Relaxed structures from a DFT study of a vacancy of O at the 180° domain wall on (100) in tetragonal PbTiO3

They can include metastable forms and reference structures, such as a clean host or a free molecule. Learned potentials proposed many of the starting structures, and made any amorphous part.

The defect with the wall at one place (O107Pb36Ti36, charge +2), relaxed in r2SCAN+rVV10:
179
Lattice="8.2658 0 0 0 7.8106 0 0.0004 0.0001 35.1343" pbc="T T T"
Pb 4.085 0.174 0.05
Pb 8.217 0.176 0.048
O 2.083 1.879 0.003
O 6.212 1.881 0.004
Pb 4.096 4.08 0.047
O 2.082 5.785 0.01
O 6.21 5.782 0.005
Pb 8.208 4.075 0.052
O 0.101 1.931 1.917
O 4.234 1.93 1.92
O 0.1 5.836 1.92
O 4.234 5.835 1.921
Ti 1.911 2.009 1.958
Ti 6.043 2.007 1.961
O 2.178 3.888 1.96
O 6.312 3.888 1.957
Ti 1.909 5.913 1.964
Ti 6.043 5.914 1.958
O 2.179 7.793 1.958
O 6.311 7.794 1.957
Pb 3.792 0.036 3.921
Pb 7.925 0.034 3.922
O 2.205 1.933 3.907
O 6.338 1.934 3.906
Pb 3.792 3.938 3.921
Pb 7.925 3.94 3.921
O 2.205 5.839 3.908
O 6.338 5.839 3.907
O 0.11 1.941 5.857
O 4.244 1.942 5.858
Ti 1.883 1.963 5.859
Ti 6.017 1.963 5.858
O 2.206 3.898 5.857
O 6.34 3.898 5.858
O 0.111 5.847 5.857
O 4.243 5.847 5.857
Ti 1.883 5.868 5.859
Ti 6.016 5.869 5.859
O 2.207 7.803 5.858
O 6.34 7.803 5.856
Pb 3.791 0.037 7.798
Pb 7.924 0.035 7.798
O 2.204 1.933 7.808
O 6.336 1.931 7.808
Pb 3.792 3.94 7.798
Pb 7.924 3.942 7.798
O 2.203 5.838 7.807
O 6.337 5.84 7.808
O 0.098 1.93 9.796
O 4.231 1.93 9.794
Ti 1.908 2.011 9.759
Ti 6.041 2.008 9.756
O 2.175 3.888 9.754
O 6.309 3.887 9.755
O 0.098 5.835 9.794
O 4.231 5.835 9.793
Ti 1.907 5.914 9.752
Ti 6.04 5.915 9.758
O 2.175 7.792 9.755
O 6.308 7.794 9.759
Pb 4.086 0.178 11.67
Pb 8.22 0.18 11.673
O 2.077 1.876 11.712
O 6.207 1.883 11.711
Pb 4.097 4.083 11.673
Pb 8.21 4.08 11.667
O 2.076 5.784 11.705
O 6.206 5.777 11.71
O 4.019 1.921 13.647
O 8.146 1.919 13.648
Ti 2.208 2.002 13.635
Ti 6.331 2 13.634
O 4.014 5.825 13.644
O 8.151 5.827 13.639
Ti 2.2 5.907 13.614
Ti 6.34 5.906 13.64
O 1.946 3.879 13.688
O 6.085 3.88 13.69
O 1.947 7.786 13.687
O 6.084 7.785 13.685
Pb 0.292 0.041 15.552
Pb 4.44 0.015 15.565
O 1.89 1.925 15.629
O 6.039 1.923 15.629
Pb 0.293 3.92 15.552
Pb 4.439 3.945 15.566
O 1.889 5.83 15.602
O 6.037 5.832 15.624
Ti 2.218 1.949 17.538
Ti 6.291 1.95 17.542
O 3.973 5.841 17.538
Ti 2.205 5.856 17.472
O 3.984 1.936 17.57
O 8.085 1.936 17.631
O 1.866 3.885 17.583
O 6.019 3.891 17.6
O 8.106 5.84 17.582
Ti 6.335 5.855 17.554
O 1.868 7.8 17.585
O 6.018 7.794 17.602
Pb 0.219 0.077 19.414
Pb 0.221 3.818 19.41
O 5.979 1.936 19.535
Pb 4.432 3.914 19.518
O 1.904 5.838 19.468
Pb 4.432 7.79 19.518
O 1.845 1.938 19.56
O 6.01 5.84 19.554
Ti 2.087 5.846 21.243
Ti 2.165 1.941 21.491
O 3.931 1.937 21.495
Ti 6.266 1.943 21.474
O 8.055 1.938 21.491
O 5.996 3.903 21.483
Ti 6.372 5.848 21.491
O 5.997 7.782 21.481
O 1.842 3.94 21.606
O 3.849 5.842 21.575
O 8.16 5.843 21.584
O 1.843 7.748 21.602
Pb 0.131 0.125 23.427
O 1.782 1.937 23.424
O 6.005 1.935 23.424
Pb 0.133 3.759 23.423
Pb 4.357 3.947 23.426
O 5.999 5.842 23.424
Pb 4.357 7.751 23.428
O 1.843 3.939 25.244
O 1.843 7.747 25.245
O 3.849 5.842 25.27
O 8.161 5.843 25.263
Ti 2.165 1.942 25.36
O 3.932 1.936 25.353
Ti 6.267 1.943 25.377
O 8.056 1.936 25.357
O 5.998 3.903 25.364
Ti 6.373 5.847 25.359
O 5.998 7.782 25.365
Ti 2.086 5.845 25.605
O 1.846 1.937 27.289
O 5.981 1.935 27.313
Pb 4.434 3.915 27.335
O 6.013 5.841 27.294
Pb 4.433 7.79 27.335
Pb 0.22 0.078 27.438
Pb 0.222 3.819 27.442
O 1.906 5.839 27.38
O 8.087 1.936 29.218
O 6.021 3.891 29.245
O 6.02 7.794 29.247
Ti 2.22 1.949 29.312
O 3.986 1.936 29.277
Ti 6.293 1.95 29.309
O 1.869 3.885 29.265
O 3.975 5.841 29.309
O 8.109 5.84 29.267
Ti 6.338 5.855 29.297
O 1.87 7.8 29.263
Ti 2.207 5.856 29.378
O 1.893 1.926 31.219
O 6.041 1.925 31.22
O 1.893 5.831 31.247
O 6.04 5.83 31.224
Pb 0.295 0.04 31.301
Pb 4.443 0.014 31.287
Pb 0.295 3.919 31.301
Pb 4.441 3.945 31.287
O 4.023 1.921 33.201
O 8.15 1.92 33.2
Ti 2.212 2.001 33.216
Ti 6.334 1.999 33.217
O 1.951 3.879 33.16
O 6.088 3.88 33.161
O 4.018 5.825 33.204
O 8.155 5.826 33.209
Ti 2.204 5.905 33.236
Ti 6.343 5.905 33.211
O 1.95 7.786 33.162
O 6.089 7.785 33.161

The defect with the wall at one place (O107Pb36Ti36, charge +2), relaxed in r2SCAN+rVV10:
179
Lattice="8.2658 0 0 0 7.8106 0 0.0004 0.0001 35.1343" pbc="T T T"
O 1.993 1.876 0.001
O 6.129 1.881 0
O 6.131 5.779 -0.001
O 0.052 1.921 1.935
O 4.191 1.919 1.938
Ti 1.863 2 1.923
Ti 6.005 1.999 1.922
O 0.057 5.825 1.933
O 4.186 5.826 1.929
Ti 1.87 5.905 1.902
Ti 5.997 5.905 1.928
O 2.125 3.879 1.976
O 6.254 3.88 1.978
O 2.124 7.786 1.978
O 6.253 7.785 1.976
Pb 3.779 0.039 3.838
Pb 3.778 3.918 3.839
Pb 7.897 0.013 3.853
O 2.182 1.927 3.919
O 6.3 1.924 3.918
Pb 7.898 3.943 3.855
O 2.182 5.829 3.891
O 6.301 5.832 3.914
Ti 1.855 1.947 5.826
Ti 6.047 1.948 5.83
O 0.099 5.841 5.828
Ti 1.867 5.854 5.761
Ti 6.003 5.853 5.843
O 0.088 1.936 5.86
O 4.253 1.935 5.92
O 2.206 3.885 5.874
O 6.32 3.891 5.891
O 4.232 5.84 5.871
O 2.205 7.8 5.873
O 6.32 7.794 5.892
Pb 3.855 0.073 7.699
Pb 3.853 3.814 7.699
O 2.228 1.936 7.849
O 6.36 1.937 7.824
Pb 7.907 3.909 7.806
O 2.169 5.84 7.758
O 6.328 5.841 7.844
Pb 7.907 7.787 7.805
Ti 1.988 5.844 9.533
O 0.142 1.938 9.785
Ti 1.91 1.939 9.779
O 4.284 1.937 9.78
Ti 6.073 1.939 9.763
O 6.343 3.904 9.773
Ti 5.967 5.845 9.78
O 6.343 7.783 9.772
O 2.232 3.939 9.893
O 0.225 5.843 9.868
O 4.179 5.843 9.873
O 2.23 7.747 9.894
Pb 3.942 0.122 11.714
O 2.295 1.938 11.714
O 6.333 1.937 11.714
Pb 3.941 3.756 11.714
Pb 7.982 3.944 11.714
O 6.34 5.843 11.714
Pb 7.984 7.745 11.714
O 2.232 3.939 13.535
O 2.23 7.747 13.534
O 0.142 1.938 13.643
Ti 1.909 1.938 13.649
O 4.283 1.937 13.648
O 0.225 5.843 13.561
O 4.179 5.844 13.555
Ti 5.967 5.845 13.648
Ti 6.073 1.939 13.665
O 6.342 3.904 13.656
O 6.343 7.782 13.656
Ti 1.988 5.844 13.895
O 2.228 1.936 15.579
O 6.36 1.937 15.604
Pb 7.906 3.91 15.622
O 6.328 5.841 15.585
Pb 7.908 7.787 15.623
Pb 3.856 0.072 15.73
Pb 3.852 3.814 15.729
O 2.168 5.84 15.671
O 4.253 1.935 17.508
O 6.32 3.891 17.537
O 6.32 7.794 17.536
O 0.088 1.935 17.568
Ti 1.855 1.947 17.602
Ti 6.047 1.947 17.598
O 2.206 3.884 17.555
O 0.099 5.841 17.601
O 4.232 5.84 17.557
Ti 6.003 5.853 17.585
O 2.205 7.8 17.555
Ti 1.867 5.854 17.668
O 2.182 1.926 19.51
O 6.3 1.924 19.51
O 2.182 5.83 19.537
O 6.301 5.831 19.515
Pb 3.78 0.039 19.591
Pb 7.898 0.012 19.576
Pb 3.776 3.916 19.588
Pb 7.897 3.942 19.573
O 0.052 1.922 21.493
O 4.191 1.919 21.49
Ti 1.863 2 21.506
Ti 6.006 1.998 21.506
O 2.126 3.879 21.451
O 6.254 3.879 21.451
O 0.057 5.824 21.495
O 4.186 5.826 21.5
Ti 1.87 5.905 21.526
Ti 5.997 5.905 21.5
O 2.123 7.786 21.45
O 6.253 7.785 21.452
O 1.993 1.875 23.427
O 6.128 1.881 23.428
O 1.994 5.785 23.434
O 6.132 5.778 23.428
Pb 4.122 0.178 23.472
Pb 8.256 0.174 23.474
Pb 4.125 4.077 23.473
Pb 8.234 4.082 23.464
O 3.973 1.929 25.343
O 8.106 1.929 25.345
O 3.974 5.834 25.344
O 8.105 5.834 25.346
Ti 2.162 2.01 25.381
Ti 6.297 2.007 25.384
O 1.898 3.887 25.384
O 6.029 3.886 25.382
Ti 2.164 5.912 25.387
Ti 6.296 5.914 25.382
O 1.894 7.791 25.384
O 6.028 7.793 25.38
Pb 0.282 0.036 27.344
Pb 4.414 0.035 27.344
O 1.868 1.932 27.331
O 6.002 1.933 27.33
Pb 0.278 3.94 27.342
Pb 4.412 3.941 27.343
O 1.869 5.838 27.332
O 6 5.838 27.33
O 3.962 1.941 29.281
O 8.094 1.941 29.281
Ti 2.189 1.964 29.281
Ti 6.321 1.963 29.281
O 1.866 3.898 29.281
O 5.999 3.898 29.282
O 3.962 5.846 29.281
O 8.095 5.846 29.281
Ti 2.189 5.868 29.281
Ti 6.322 5.868 29.281
O 1.866 7.803 29.282
O 5.998 7.803 29.281
Pb 0.281 0.037 31.219
Pb 4.414 0.035 31.219
O 1.868 1.933 31.232
O 6.002 1.932 31.232
Pb 0.279 3.939 31.219
Pb 4.412 3.942 31.22
O 1.869 5.837 31.23
O 6.001 5.839 31.232
O 3.974 1.93 33.22
O 8.106 1.929 33.218
Ti 2.163 2.01 33.182
Ti 6.297 2.008 33.178
O 1.897 3.887 33.179
O 6.029 3.887 33.18
O 3.973 5.834 33.217
O 8.107 5.835 33.217
Ti 2.164 5.914 33.174
Ti 6.298 5.914 33.181
O 1.896 7.792 33.178
O 6.028 7.793 33.182
Pb 4.121 0.177 35.091
Pb 8.253 0.176 35.091
Pb 4.126 4.079 35.089
Pb 8.239 4.081 35.096
O 1.995 5.786 35.128

The defect with the wall at one place (O107Pb36Ti36, charge +2), relaxed in r2SCAN+rVV10:
179
Lattice="8.2658 0 0 0 7.8106 0 0.0004 0.0001 35.1343" pbc="T T T"
O 1.989 1.886 0.002
O 6.12 1.888 0.002
O 1.989 5.791 0.001
O 6.122 5.79 0.002
O 0.05 1.927 1.94
O 4.184 1.925 1.943
Ti 1.863 2.006 1.923
Ti 5.998 2.004 1.92
O 0.051 5.831 1.939
O 4.184 5.833 1.94
Ti 1.865 5.91 1.918
Ti 5.997 5.911 1.922
O 2.115 3.886 1.982
O 6.247 3.886 1.982
O 2.115 7.791 1.979
O 6.249 7.792 1.982
Pb 3.768 0.041 3.839
Pb 7.9 0.035 3.839
Pb 3.769 3.938 3.839
Pb 7.899 3.944 3.839
O 2.165 1.929 3.917
O 6.3 1.933 3.916
O 2.166 5.839 3.91
O 6.303 5.838 3.915
Ti 1.868 1.964 5.827
Ti 5.996 1.962 5.816
Ti 1.87 5.867 5.805
Ti 5.995 5.869 5.821
O 0.09 1.944 5.884
O 4.221 1.943 5.869
O 2.186 3.897 5.878
O 6.316 3.898 5.885
O 0.093 5.846 5.876
O 4.222 5.846 5.864
O 2.179 7.803 5.887
O 6.32 7.805 5.882
Pb 3.784 0.041 7.739
Pb 7.938 0.035 7.717
Pb 3.794 3.926 7.735
Pb 7.931 3.935 7.716
O 2.2 1.944 7.83
O 6.316 1.936 7.827
O 2.203 5.83 7.804
O 6.328 5.846 7.825
Ti 6.029 1.983 9.717
Ti 1.914 5.907 9.677
Ti 6.048 5.91 9.723
O 0.109 1.94 9.833
O 4.224 1.926 9.825
Ti 1.939 2.022 9.755
O 2.165 3.887 9.79
O 6.323 3.888 9.806
O 0.108 5.839 9.796
O 4.254 5.842 9.808
O 2.186 7.79 9.761
O 6.324 7.805 9.811
Pb 8.109 3.968 11.54
Pb 8.156 0.169 11.581
Pb 4.081 0.159 11.65
O 6.235 1.914 11.723
Pb 4.252 4.066 11.727
O 2.122 5.844 11.673
O 6.25 5.769 11.747
O 2.064 1.846 11.774
Ti 2.134 5.866 13.438
O 4.017 1.927 13.661
O 8.137 1.919 13.714
Ti 2.208 1.997 13.661
Ti 6.31 1.977 13.658
O 6.091 3.883 13.687
O 3.95 5.796 13.721
Ti 6.413 5.893 13.676
O 6.105 7.772 13.687
O 1.956 3.925 13.838
O 8.234 5.83 13.774
O 1.969 7.714 13.876
Pb 0.195 0.131 15.564
O 1.842 1.932 15.636
O 6.052 1.925 15.627
Pb 0.178 3.765 15.593
Pb 4.405 3.961 15.614
O 6.049 5.828 15.628
Pb 4.399 7.767 15.589
O 3.874 5.844 17.448
Ti 2.2 1.939 17.539
O 1.876 3.94 17.456
O 8.198 5.841 17.474
Ti 6.412 5.85 17.543
O 1.875 7.755 17.48
O 3.97 1.933 17.555
Ti 6.306 1.939 17.557
O 8.093 1.946 17.566
O 6.032 3.903 17.575
O 6.032 7.78 17.576
Ti 2.115 5.847 17.801
O 1.866 1.948 19.497
O 6.003 1.938 19.516
Pb 4.457 3.904 19.505
O 6.028 5.844 19.496
Pb 4.455 7.788 19.502
Pb 0.251 0.077 19.596
Pb 0.247 3.808 19.601
O 1.932 5.84 19.58
O 8.098 1.942 21.419
Ti 2.229 1.943 21.491
O 3.994 1.943 21.473
Ti 6.307 1.941 21.487
O 1.879 3.891 21.476
O 6.028 3.895 21.454
O 3.982 5.846 21.512
Ti 6.349 5.848 21.473
O 8.117 5.847 21.463
O 1.88 7.804 21.469
O 6.027 7.798 21.456
Ti 2.217 5.847 21.567
O 1.886 1.942 23.421
O 6.036 1.943 23.421
Pb 4.445 3.908 23.447
O 6.035 5.848 23.425
O 1.885 5.851 23.447
Pb 4.444 7.79 23.447
Pb 0.294 0.005 23.461
Pb 0.294 3.883 23.462
Ti 2.219 1.946 25.388
O 3.988 1.945 25.377
Ti 6.343 1.946 25.39
O 8.116 1.944 25.377
O 1.89 3.897 25.376
O 6.029 3.897 25.378
O 3.984 5.85 25.381
Ti 2.213 5.852 25.414
Ti 6.351 5.851 25.385
O 8.121 5.85 25.384
O 1.89 7.804 25.378
O 6.028 7.803 25.378
Pb 0.3 0.005 27.337
O 1.893 1.946 27.331
O 6.026 1.945 27.332
Pb 0.3 3.898 27.338
Pb 4.439 3.906 27.335
O 1.893 5.849 27.338
O 6.024 5.85 27.333
Pb 4.439 7.807 27.335
O 3.981 1.946 29.29
O 8.112 1.945 29.288
Ti 2.21 1.956 29.283
Ti 6.34 1.956 29.284
O 1.885 3.899 29.287
O 6.019 3.899 29.287
Ti 2.208 5.862 29.291
O 3.979 5.85 29.293
Ti 6.342 5.862 29.282
O 8.114 5.851 29.29
O 1.886 7.805 29.286
O 6.019 7.805 29.287
Pb 0.293 0.033 31.214
Pb 4.427 0.03 31.214
O 1.88 1.937 31.236
O 6.015 1.937 31.236
Pb 0.293 3.935 31.214
Pb 4.428 3.937 31.214
O 1.88 5.843 31.237
O 6.014 5.843 31.237
O 3.979 1.936 33.224
O 8.112 1.935 33.224
Ti 2.172 2.01 33.182
Ti 6.304 2.008 33.181
O 1.899 3.892 33.186
O 6.033 3.892 33.187
O 3.979 5.84 33.224
O 8.112 5.841 33.224
Ti 2.172 5.914 33.182
Ti 6.305 5.915 33.181
O 1.9 7.797 33.187
O 6.032 7.798 33.188
Pb 0.009 0.172 35.085
Pb 4.137 0.172 35.086
Pb 0.004 4.076 35.086
Pb 4.143 4.076 35.084

The defect with the wall at one place (O107Pb36Ti36, charge +2), relaxed in r2SCAN+rVV10:
179
Lattice="8.2658 0 0 0 7.8106 0 0.0004 0.0001 35.1343" pbc="T T T"
O 2.011 1.879 0
O 6.144 1.883 0.001
O 2.013 5.787 -0.001
O 6.143 5.784 0.001
O 0.054 1.927 1.929
O 4.189 1.926 1.931
Ti 1.866 2.009 1.929
Ti 6.003 2.007 1.926
O 0.056 5.832 1.926
O 4.188 5.832 1.929
Ti 1.868 5.913 1.923
Ti 6 5.913 1.93
O 2.123 3.886 1.97
O 6.256 3.886 1.974
O 2.123 7.791 1.971
O 6.256 7.792 1.972
Pb 3.761 0.04 3.858
Pb 7.891 0.03 3.861
O 2.164 1.933 3.909
O 6.297 1.932 3.909
Pb 3.761 3.932 3.858
Pb 7.891 3.941 3.861
O 2.161 5.837 3.903
O 6.3 5.839 3.91
Ti 1.846 1.956 5.828
Ti 5.989 1.955 5.821
Ti 1.854 5.861 5.805
Ti 5.979 5.861 5.829
O 0.074 1.944 5.861
O 4.214 1.943 5.86
O 2.172 3.897 5.869
O 6.302 3.898 5.872
O 0.079 5.848 5.864
O 4.207 5.849 5.852
O 2.172 7.804 5.87
O 6.302 7.803 5.873
Pb 3.773 0.012 7.74
Pb 3.774 3.892 7.739
Pb 7.898 3.921 7.747
Pb 7.898 7.794 7.747
O 2.181 1.945 7.817
O 6.3 1.945 7.82
O 2.186 5.85 7.793
O 6.298 5.849 7.821
Ti 1.847 1.949 9.733
Ti 6.035 1.948 9.72
O 0.089 5.852 9.728
Ti 1.856 5.855 9.662
Ti 5.999 5.854 9.748
O 0.075 1.947 9.781
O 4.243 1.947 9.817
O 2.191 3.898 9.769
O 6.315 3.899 9.802
O 4.229 5.851 9.793
O 2.191 7.807 9.768
O 6.316 7.805 9.8
Pb 3.831 0.091 11.599
Pb 3.834 3.814 11.593
Pb 7.896 0.01 11.682
O 2.211 1.946 11.726
O 6.336 1.945 11.729
Pb 7.894 3.892 11.682
O 2.12 5.853 11.671
O 6.342 5.853 11.759
Ti 2.036 5.861 13.448
O 4.21 1.945 13.636
O 0.129 1.947 13.698
Ti 5.989 1.949 13.659
Ti 1.963 1.965 13.706
O 6.317 3.911 13.68
O 4.139 5.851 13.74
Ti 5.937 5.858 13.68
O 6.315 7.793 13.684
O 2.17 3.938 13.774
O 2.172 7.761 13.777
O 0.258 5.851 13.947
Pb 8.191 0.033 15.419
Pb 8.17 3.885 15.42
O 2.045 1.94 15.62
O 6.175 1.949 15.62
O 6.175 5.843 15.62
Pb 4.165 0.033 15.801
Pb 4.187 3.887 15.803
O 3.822 5.852 17.284
O 3.959 1.947 17.543
Ti 2.125 1.964 17.519
O 1.912 3.938 17.474
Ti 6.415 5.859 17.548
O 8.212 5.852 17.499
O 1.91 7.764 17.474
Ti 6.361 1.95 17.569
O 8.139 1.947 17.605
O 6.033 3.912 17.563
O 6.035 7.793 17.56
Ti 2.049 5.861 17.787
Pb 4.453 0.013 19.541
O 1.87 1.948 19.517
O 6.011 1.947 19.511
Pb 4.455 3.891 19.541
O 6.004 5.854 19.48
Pb 0.256 0.095 19.618
Pb 0.253 3.812 19.624
O 1.963 5.854 19.567
O 8.102 1.95 21.422
O 6.027 3.901 21.44
O 8.115 5.853 21.445
O 6.027 7.807 21.442
Ti 2.232 1.95 21.495
O 4.002 1.948 21.458
Ti 6.311 1.949 21.507
O 1.887 3.901 21.473
O 3.988 5.855 21.514
Ti 6.347 5.856 21.477
O 1.887 7.809 21.474
Ti 2.222 5.856 21.57
O 1.892 1.949 23.421
O 6.041 1.949 23.417
O 1.887 5.854 23.444
O 6.043 5.854 23.417
Pb 0.301 0.01 23.48
Pb 0.3 3.89 23.481
Pb 4.444 3.919 23.472
Pb 4.444 7.792 23.472
O 3.995 1.949 25.372
O 8.121 1.949 25.374
Ti 2.225 1.951 25.396
Ti 6.348 1.95 25.405
O 1.897 3.901 25.372
O 6.034 3.902 25.369
Ti 2.217 5.856 25.422
O 3.99 5.854 25.37
Ti 6.359 5.856 25.396
O 8.128 5.854 25.382
O 1.897 7.807 25.371
O 6.034 7.807 25.369
O 1.9 1.947 27.329
O 6.033 1.947 27.329
O 1.903 5.853 27.335
O 6.03 5.853 27.329
Pb 0.308 0.009 27.358
Pb 0.308 3.901 27.358
Pb 4.444 3.91 27.355
Pb 4.444 7.81 27.356
O 3.991 1.946 29.286
O 8.121 1.946 29.284
Ti 2.219 1.958 29.293
Ti 6.348 1.958 29.297
O 1.895 3.901 29.28
O 6.028 3.901 29.279
Ti 2.216 5.864 29.301
O 3.989 5.852 29.289
Ti 6.351 5.864 29.293
O 8.122 5.852 29.285
O 1.895 7.806 29.28
O 6.027 7.806 29.278
Pb 0.302 0.037 31.235
Pb 4.435 0.033 31.235
O 1.891 1.937 31.233
O 6.025 1.936 31.233
Pb 0.302 3.938 31.235
Pb 4.435 3.942 31.235
O 1.89 5.841 31.234
O 6.025 5.842 31.233
O 3.992 1.932 33.218
O 8.124 1.932 33.218
Ti 2.182 2.012 33.19
Ti 6.314 2.011 33.19
O 1.917 3.89 33.177
O 6.049 3.89 33.177
O 3.991 5.837 33.217
O 8.124 5.838 33.22
Ti 2.181 5.917 33.19
Ti 6.314 5.918 33.19
O 1.916 7.795 33.177
O 6.05 7.796 33.178
Pb 4.114 0.184 35.112
Pb 8.252 0.183 35.109
Pb 4.119 4.088 35.11
Pb 8.246 4.088 35.111

The defect with the wall at one place (O107Pb36Ti36, charge +2), relaxed in r2SCAN+rVV10:
179
Lattice="8.2658 0 0 0 7.8106 0 0.0004 0.0001 35.1343" pbc="T T T"
O 2.026 1.873 0
O 6.158 1.877 0
O 2.027 5.783 -0.001
O 6.158 5.779 0
O 0.064 1.924 1.925
O 4.199 1.923 1.928
Ti 1.876 2.008 1.934
Ti 6.012 2.006 1.932
O 0.066 5.828 1.923
O 4.198 5.829 1.926
Ti 1.878 5.913 1.928
Ti 6.01 5.912 1.935
O 2.135 3.882 1.967
O 6.268 3.882 1.97
O 2.135 7.788 1.969
O 6.268 7.788 1.969
Pb 3.769 0.037 3.87
Pb 7.898 0.028 3.873
O 2.172 1.929 3.909
O 6.306 1.927 3.909
Pb 3.769 3.931 3.87
Pb 7.898 3.939 3.873
O 2.172 5.832 3.902
O 6.308 5.833 3.908
Ti 1.853 1.951 5.833
Ti 5.996 1.951 5.829
Ti 1.86 5.857 5.81
Ti 5.987 5.857 5.835
O 0.082 1.938 5.861
O 4.221 1.938 5.86
O 2.181 3.892 5.869
O 6.309 3.892 5.869
O 0.086 5.843 5.858
O 4.216 5.843 5.852
O 2.181 7.799 5.867
O 6.31 7.798 5.87
Pb 3.782 3.887 7.749
Pb 3.782 0.009 7.751
O 2.189 1.937 7.819
O 6.306 1.938 7.821
Pb 7.901 3.912 7.763
O 2.19 5.846 7.792
O 6.306 5.843 7.817
Pb 7.9 7.793 7.763
Ti 1.85 1.943 9.734
Ti 6.043 1.942 9.734
O 0.096 5.843 9.732
Ti 1.862 5.848 9.664
Ti 6 5.849 9.748
O 0.085 1.94 9.769
O 4.25 1.94 9.825
O 2.201 3.889 9.768
O 6.317 3.893 9.795
O 4.23 5.845 9.781
O 2.2 7.803 9.775
O 6.318 7.796 9.794
Pb 3.837 0.076 11.611
Pb 3.841 3.813 11.604
O 2.216 1.946 11.746
O 6.348 1.936 11.729
Pb 7.895 3.908 11.71
O 2.148 5.839 11.66
Pb 7.897 7.789 11.713
O 6.323 5.84 11.751
Ti 1.976 5.849 13.436
O 0.119 1.931 13.693
Ti 1.89 1.94 13.688
O 4.262 1.947 13.681
Ti 6.049 1.942 13.666
O 6.325 3.902 13.677
Ti 5.943 5.853 13.684
O 6.325 7.779 13.674
O 2.209 3.941 13.795
O 0.216 5.843 13.802
O 4.155 5.84 13.769
O 2.212 7.754 13.771
O 2.254 1.931 15.606
O 6.306 1.922 15.618
Pb 3.911 3.771 15.614
Pb 7.958 3.967 15.595
O 6.309 5.827 15.617
Pb 7.963 7.775 15.621
Pb 3.892 0.133 15.651
O 2.139 3.927 17.399
O 2.127 7.711 17.364
O 4.221 1.916 17.537
O 0.143 5.794 17.538
O 4.129 5.831 17.468
Ti 5.947 5.901 17.548
O 0.084 1.925 17.586
Ti 1.896 2.01 17.569
Ti 6.043 1.986 17.562
O 6.271 3.882 17.566
O 6.266 7.771 17.567
Ti 1.965 5.873 17.802
Pb 8.234 0.181 19.527
O 2.039 1.842 19.466
O 6.143 1.901 19.518
Pb 8.09 4.08 19.468
O 6.118 5.764 19.497
Pb 4.19 0.189 19.638
O 1.989 5.838 19.567
Pb 4.247 3.989 19.693
O 3.983 1.942 21.403
O 8.137 1.919 21.424
O 6.035 3.886 21.44
O 3.983 5.829 21.448
O 8.109 5.844 21.44
O 6.03 7.803 21.438
Ti 2.15 2.025 21.465
Ti 6.334 1.986 21.509
O 1.929 3.883 21.462
Ti 6.317 5.915 21.504
O 1.924 7.788 21.495
Ti 2.174 5.918 21.555
O 1.884 1.944 23.413
O 6.031 1.935 23.413
O 1.881 5.828 23.438
O 6.02 5.845 23.416
Pb 0.301 0.044 23.472
Pb 4.414 0.036 23.49
Pb 0.295 3.926 23.474
Pb 4.419 3.936 23.493
O 3.984 1.946 25.354
O 8.116 1.945 25.367
Ti 2.209 1.959 25.392
Ti 6.344 1.958 25.406
O 1.888 3.899 25.371
O 6.022 3.899 25.36
O 3.981 5.848 25.362
O 8.116 5.849 25.373
Ti 2.206 5.863 25.419
Ti 6.347 5.864 25.4
O 1.894 7.804 25.36
O 6.018 7.806 25.363
O 1.896 1.941 27.324
O 6.027 1.945 27.324
O 6.024 5.849 27.325
O 1.896 5.851 27.33
Pb 0.304 0.011 27.365
Pb 4.437 0.005 27.365
Pb 0.303 3.906 27.364
Pb 4.438 3.913 27.365
O 3.989 1.944 29.281
O 8.119 1.943 29.279
Ti 2.216 1.958 29.295
Ti 6.346 1.958 29.3
O 1.893 3.898 29.273
O 6.025 3.898 29.273
O 3.987 5.849 29.283
O 8.12 5.849 29.281
Ti 2.214 5.863 29.303
Ti 6.348 5.863 29.297
O 1.893 7.804 29.275
O 6.025 7.804 29.271
Pb 0.304 0.036 31.245
Pb 4.436 0.034 31.245
O 1.893 1.934 31.229
O 6.028 1.932 31.23
Pb 0.304 3.938 31.245
Pb 4.436 3.941 31.245
O 1.894 5.837 31.231
O 6.027 5.838 31.23
O 3.998 1.927 33.214
O 8.131 1.927 33.214
Ti 2.187 2.01 33.194
Ti 6.32 2.01 33.194
O 1.925 3.886 33.172
O 6.058 3.886 33.172
O 3.998 5.832 33.213
O 8.131 5.833 33.215
Ti 2.187 5.915 33.194
Ti 6.32 5.916 33.194
O 1.925 7.791 33.17
O 6.058 7.792 33.173
Pb 4.109 0.187 35.124
Pb 8.245 0.186 35.123
Pb 4.114 4.091 35.122
Pb 8.24 4.091 35.124
